Relaxed structures from a DFT study of a free-standing 0.67 nm thick (111) film of Ir (Fm-3m); 3 atomic layers, with 7.8 Cl atoms/nm² adsorbed in an ordered layer on the top face

They can include metastable forms, forms that only their symmetry keeps from distorting, and reference structures, such as a clean host or a free molecule. Many lattices were held, and may come from another functional.

A film (1 Cl and 6 Ir atoms), relaxed in PBEsol:
7
Lattice="4.0861 2.3591 0 -1.362 2.3591 0 0 0 19.4" pbc="T T F"
Ir 0.217 1.702 7.462
Ir 2.959 1.713 7.45
Ir 1.598 0.927 9.6
Ir 2.965 3.289 9.621
Ir 1.613 2.509 11.724
Ir 0.255 0.152 11.807
Cl 0.3 0.177 14.084

A film (1 Cl and 6 Ir atoms), relaxed in PBEsol:
7
Lattice="4.0861 2.3591 0 -1.362 2.3591 0 0 0 19.4" pbc="T T F"
Ir -0.002 1.573 7.506
Ir 2.701 1.559 7.47
Ir 2.694 3.129 9.596
Ir 1.331 0.77 9.699
Ir 1.302 2.326 11.795
Ir 4.055 2.345 11.784
Cl 2.936 1.715 13.778

A film (1 Cl and 6 Ir atoms), relaxed in r2SCAN:
7
Lattice="4.0861 2.3591 0 -1.362 2.3591 0 0 0 19.4" pbc="T T F"
Ir 0.077 1.491 7.477
Ir 1.418 3.838 7.487
Ir 2.797 3.061 9.638
Ir 0.08 3.066 9.665
Ir -1.276 2.283 11.775
Ir 1.453 2.286 11.865
Cl 1.497 2.311 14.158

A film (1 Cl and 6 Ir atoms), relaxed in PBEsol:
7
Lattice="4.0861 2.3591 0 -1.362 2.3591 0 0 0 19.4" pbc="T T F"
Ir 2.637 1.548 7.507
Ir -0.068 1.563 7.542
Ir 2.634 3.117 9.634
Ir 1.275 0.75 9.734
Ir 1.252 2.306 11.83
Ir 3.995 2.338 11.822
Cl 2.835 1.796 13.819

A film (1 Cl and 6 Ir atoms), relaxed in r2SCAN:
7
Lattice="4.0861 2.3591 0 -1.362 2.3591 0 0 0 19.4" pbc="T T F"
Ir -0.056 1.523 7.519
Ir 1.293 3.861 7.481
Ir 2.646 3.072 9.626
Ir -0.067 3.048 9.725
Ir 1.286 2.249 11.834
Ir 3.985 2.318 11.829
Cl 2.75 2.064 13.875
